Relaxed crystal structures

C5N4 (R3c), relaxed in r2SCAN:
{"group": "R3c", "cell": {"a": 9.209, "c": 11.618}, "sites": [["C", "6a", 0, 0, 0], ["C", "6a", 0, 0, 0.1275], ["C", "18b", 0.0409, 0.168, 0.1699], ["N", "6a", 0, 0, 0.4012], ["N", "18b", 0.0349, 0.4414, 0.8692]]}

C5N4 (I-4), relaxed in r2SCAN:
{"group": "I-4", "cell": {"a": 5.502, "c": 3.547}, "sites": [["C", "2c", 0, 0.5, 0.25], ["C", "8g", 0.393, 0.1998, 0.0107], ["N", "8g", 0.2143, 0.1093, 0.2856]]}
